Relaxed structures: Ibam SiS2(010) on P4/mbm KAlF4(001)

4 cells of SiS2(010) on 5 of KAlF4(001), with [001] along [120]; the film is strained by +0.8% and −0.2% in the plane and −0.1% along its normal. The learned potential PET-MAD placed the film on the substrate, for up to three pairs of terminations. DFT then relaxed up to 6 Å on each side of the interface, with the rest of the substrate held and the rest of the film rigid, and the same atoms of each slab alone.

The interface (30 Al, 120 F, 30 K, 64 S and 32 Si atoms), relaxed in r2SCAN+rVV10:
276
Lattice="4.9816 9.9631 0 -9.9631 4.9816 0 0 0 50.4" pbc="T T F"
K -0.01 2.484 6.875
K -4.992 7.466 6.875
K -0.01 7.466 6.875
K -4.992 12.448 6.875
K -0.01 12.448 6.875
F -2.5 2.501 7.529
F -5.003 4.974 7.529
F -0.022 4.974 7.529
F -7.482 7.482 7.529
F -2.5 7.482 7.529
F 2.482 7.482 7.529
F -5.003 9.956 7.529
F -0.022 9.956 7.529
F 4.96 9.956 7.529
F -2.5 12.464 7.529
F -0.959 1.542 9.3
Al -2.501 2.493 9.301
F -4.047 3.437 9.302
F 0.935 3.436 9.302
F -6.522 4.021 9.321
F -1.54 4.021 9.321
Al -4.992 4.981 9.301
Al -0.01 4.981 9.301
F -8.446 5.946 9.298
F -3.464 5.946 9.298
F 1.517 5.945 9.298
F -5.94 6.524 9.3
F -0.959 6.524 9.3
Al -7.483 7.474 9.301
Al -2.501 7.474 9.301
Al 2.48 7.474 9.301
F -4.047 8.418 9.302
F 0.935 8.418 9.302
F -6.522 9.003 9.321
F -1.54 9.003 9.321
F 3.441 9.003 9.321
Al -4.992 9.963 9.301
Al -0.01 9.963 9.301
Al 4.971 9.963 9.301
F -3.464 10.927 9.298
F 1.517 10.927 9.298
F -5.94 11.505 9.3
F -0.959 11.505 9.3
Al -2.501 12.456 9.301
F -4.047 13.4 9.302
F -0.003 0.007 11.072
F -2.506 2.484 11.073
F -4.985 4.989 11.072
F -0.003 4.989 11.072
F -7.487 7.465 11.073
F -2.506 7.465 11.073
F 2.476 7.465 11.073
F -4.985 9.97 11.072
F -0.003 9.97 11.072
F -2.506 12.447 11.073
K -4.982 2.491 12.383
K 0 2.491 12.383
K -7.472 4.982 12.383
K -2.491 4.982 12.383
K 2.491 4.982 12.383
K -4.982 7.472 12.383
K 0 7.472 12.383
K -2.491 9.963 12.383
K 2.491 9.963 12.383
K -4.982 12.454 12.383
F 0 0 13.677
F -2.491 2.491 13.677
F -4.982 4.982 13.677
F 0 4.982 13.677
F -7.472 7.472 13.677
F -2.491 7.472 13.677
F 2.491 7.472 13.677
F -4.982 9.963 13.677
F 0 9.963 13.677
F -2.491 12.454 13.677
Al 0 0 15.445
F -0.945 1.546 15.445
Al -2.491 2.491 15.445
F -4.037 3.436 15.445
F 0.945 3.436 15.445
F -6.527 4.037 15.445
F -1.546 4.037 15.445
Al -4.982 4.982 15.445
Al 0 4.982 15.445
F -8.417 5.926 15.445
F -3.436 5.926 15.445
F 1.546 5.926 15.445
F -5.926 6.528 15.445
F -0.945 6.527 15.445
Al -7.472 7.472 15.445
Al -2.491 7.472 15.445
Al 2.491 7.472 15.445
F -4.037 8.417 15.445
F 0.945 8.417 15.445
F -6.527 9.018 15.445
F -1.546 9.018 15.445
F 3.436 9.018 15.445
Al -4.982 9.963 15.445
Al 0 9.963 15.445
F -3.436 10.908 15.445
F 1.546 10.908 15.445
F -5.926 11.509 15.445
F -0.945 11.509 15.445
Al -2.491 12.454 15.445
F -4.037 13.399 15.445
F 0 0 17.213
F -2.491 2.491 17.213
F -4.982 4.982 17.213
F 0 4.982 17.213
F -7.472 7.472 17.213
F -2.491 7.472 17.213
F 2.491 7.472 17.213
F -4.982 9.963 17.213
F 0 9.963 17.213
F -2.491 12.454 17.213
K -4.982 2.491 18.507
K 0 2.491 18.507
K -7.472 4.982 18.507
K -2.491 4.982 18.507
K 2.491 4.982 18.507
K -4.982 7.472 18.507
K 0 7.472 18.507
K -2.491 9.963 18.507
K 2.491 9.963 18.507
K -4.982 12.454 18.507
F -0.089 0.082 19.822
F -2.396 2.398 19.822
F -5.072 5.059 19.819
F -0.09 5.064 19.813
F -7.377 7.377 19.814
F -2.39 7.377 19.807
F 2.603 7.381 19.818
F -5.072 10.066 19.819
F -0.084 10.062 19.813
F -2.393 12.363 19.823
F -4.045 3.418 21.399
F 0.938 3.416 21.386
F -4.046 8.4 21.366
F 0.936 8.4 21.373
F -4.046 13.378 21.395
Al -2.514 2.464 21.587
F -6.548 4.004 21.589
F -1.564 4.004 21.576
Al -5 4.948 21.584
Al -0.016 4.948 21.576
F -8.438 5.894 21.573
F -3.459 5.9 21.564
F 1.524 5.896 21.557
Al -7.495 7.442 21.578
Al -2.515 7.449 21.569
Al 2.466 7.444 21.581
F -6.545 8.984 21.571
F -1.567 8.99 21.559
F 3.416 8.984 21.586
Al -4.998 9.93 21.581
Al -0.019 9.931 21.576
Al 4.965 9.928 21.587
F -3.457 10.877 21.578
F 1.523 10.879 21.576
Al -2.515 12.426 21.587
F -0.994 1.485 21.743
F -5.974 6.469 21.733
F -0.995 6.469 21.735
F -0.994 11.451 21.746
F -5.978 11.446 21.759
F -2.632 2.537 23.346
F -4.925 4.841 23.347
F 0.065 4.834 23.336
F -7.609 7.512 23.339
F -2.638 7.533 23.326
F 2.326 7.512 23.339
F -4.915 9.795 23.342
F 0.051 9.801 23.335
F -4.921 14.791 23.348
F -2.638 12.494 23.351
K -2.432 5.041 23.94
K -7.422 5.012 23.976
K -7.414 9.996 23.95
K -2.436 10.001 23.981
K 2.528 9.991 23.956
S -1.114 12.599 26.64
S -7.994 7.012 26.748
S -3.667 7.529 26.671
S -5.561 12.033 26.677
S -0.441 9.088 26.818
S -2.786 4.047 27.046
S 1.152 5.53 26.968
S 3.642 10.566 27.023
Si -2.146 8.382 27.901
Si -0.899 10.88 27.89
Si 0.439 1.248 28.009
Si -4.595 3.381 27.962
Si 1.681 3.735 27.999
Si -3.344 5.881 27.99
Si 2.905 6.242 27.965
Si 4.141 8.724 27.977
S -2.667 10.209 28.889
S -5.108 5.192 28.983
S -6.518 9.415 28.978
S -4.048 14.354 28.983
S -1.793 6.718 29.195
S 2.58 7.945 29.21
S 0.647 11.608 29.174
S 0.138 2.956 29.252
S -2.507 4.097 31.616
S 0.826 5.546 31.617
S -7.488 6.588 31.616
S -4.156 8.037 31.617
S -0.016 9.079 31.616
S 3.316 10.528 31.617
S -4.997 11.569 31.616
S -1.665 13.019 31.617
Si -2.085 2.331 32.74
Si -7.066 4.821 32.74
Si -0.842 4.824 32.738
Si -5.824 7.314 32.738
Si 0.406 7.312 32.74
Si -4.576 9.803 32.74
Si 1.648 9.805 32.738
Si -3.333 12.296 32.738
S -0.421 3.059 33.862
S -5.403 5.55 33.862
S -1.257 6.589 33.866
S 2.07 8.041 33.862
S -6.239 9.08 33.866
S -2.912 10.532 33.862
S 1.233 11.57 33.866
S -3.748 14.061 33.866
S -2.911 4.301 36.358
S 1.23 5.342 36.356
S -7.892 6.792 36.358
S -3.752 7.833 36.356
S -0.42 9.283 36.358
S 3.72 10.324 36.356
S -5.401 11.773 36.358
S -1.261 12.815 36.356
Si 0.403 1.087 37.479
Si -4.579 3.578 37.479
Si 1.651 3.576 37.481
Si -3.33 6.067 37.481
Si 2.894 6.069 37.479
Si -2.088 8.56 37.479
Si 4.142 8.558 37.481
Si -0.839 11.048 37.481
S -0.012 2.853 38.606
S -4.994 5.344 38.606
S -1.667 6.795 38.603
S 2.479 7.834 38.606
S -6.648 9.286 38.603
S -2.503 10.325 38.606
S 0.824 11.777 38.603
S -4.157 14.268 38.603
S -2.496 4.09 41.171
S 0.816 5.548 41.178
S -7.477 6.581 41.171
S -4.165 8.039 41.178
S -0.005 9.072 41.171
S 3.307 10.529 41.178
S -4.986 11.562 41.171
S -1.675 13.02 41.178
Si -2.088 2.33 42.309
Si -7.069 4.821 42.309
Si -0.843 4.82 42.308
Si -5.824 7.311 42.308
Si 0.403 7.312 42.309
Si -4.578 9.803 42.309
Si 1.648 9.802 42.308
Si -3.333 12.293 42.308
S -0.444 3.066 43.458
S -5.425 5.556 43.458
S -1.24 6.577 43.459
S 2.047 8.047 43.458
S -6.221 9.068 43.459
S -2.935 10.538 43.458
S 1.251 11.558 43.459
S -3.731 14.049 43.459

The strained slab of Ibam SiS2(010) alone (64 S and 32 Si atoms), relaxed in r2SCAN+rVV10:
96
Lattice="4.9816 9.9631 0 -9.9631 4.9816 0 0 0 30.24" pbc="T T F"
S -2.922 4.306 6.765
S 1.268 5.325 6.763
S -7.902 6.798 6.767
S -3.717 7.817 6.765
S -0.432 9.288 6.764
S 3.759 10.308 6.763
S -5.41 11.777 6.765
S -1.226 12.799 6.764
Si 0.417 1.08 7.916
Si -4.566 3.571 7.915
Si 1.663 3.57 7.915
Si -3.319 6.061 7.914
Si 2.909 6.061 7.915
Si -2.074 8.553 7.915
Si 4.154 8.552 7.912
Si -0.829 11.043 7.913
S 0.01 2.842 9.053
S -4.969 5.332 9.055
S -1.663 6.791 9.051
S 2.501 7.822 9.052
S -6.648 9.283 9.054
S -2.479 10.313 9.055
S 0.826 11.772 9.05
S -4.157 14.264 9.053
S -2.492 4.099 11.634
S 0.84 5.548 11.636
S -7.473 6.59 11.634
S -4.141 8.039 11.636
S -0.001 9.081 11.634
S 3.331 10.53 11.636
S -4.982 11.571 11.634
S -1.65 13.021 11.636
Si -2.07 2.333 12.758
Si -7.051 4.823 12.758
Si -0.828 4.826 12.757
Si -5.809 7.316 12.757
Si 0.421 7.314 12.758
Si -4.561 9.805 12.758
Si 1.663 9.807 12.757
Si -3.318 12.298 12.757
S -0.406 3.061 13.88
S -5.388 5.552 13.88
S -1.242 6.591 13.884
S 2.084 8.043 13.88
S -6.224 9.082 13.884
S -2.897 10.534 13.88
S 1.248 11.572 13.884
S -3.733 14.063 13.884
S -2.896 4.303 16.376
S 1.244 5.344 16.375
S -7.877 6.794 16.376
S -3.737 7.835 16.375
S -0.405 9.285 16.376
S 3.735 10.326 16.375
S -5.387 11.775 16.376
S -1.246 12.817 16.375
Si 0.418 1.089 17.497
Si -4.564 3.58 17.497
Si 1.666 3.578 17.499
Si -3.315 6.069 17.499
Si 2.909 6.071 17.497
Si -2.073 8.562 17.497
Si 4.157 8.56 17.499
Si -0.825 11.05 17.499
S 0.003 2.855 18.625
S -4.979 5.346 18.625
S -1.652 6.798 18.621
S 2.494 7.836 18.625
S -6.633 9.288 18.621
S -2.488 10.327 18.625
S 0.839 11.779 18.621
S -4.143 14.27 18.621
S -2.481 4.092 21.19
S 0.831 5.55 21.196
S -7.462 6.583 21.19
S -4.151 8.041 21.196
S 0.01 9.073 21.19
S 3.322 10.531 21.196
S -4.972 11.564 21.19
S -1.66 13.022 21.196
Si -2.073 2.332 22.327
Si -7.054 4.823 22.327
Si -0.828 4.822 22.327
Si -5.809 7.313 22.327
Si 0.418 7.314 22.327
Si -4.564 9.805 22.327
Si 1.663 9.804 22.327
Si -3.319 12.294 22.327
S -0.429 3.068 23.477
S -5.41 5.559 23.477
S -1.225 6.579 23.477
S 2.062 8.049 23.477
S -6.207 9.07 23.477
S -2.92 10.54 23.477
S 1.266 11.56 23.477
S -3.716 14.051 23.477
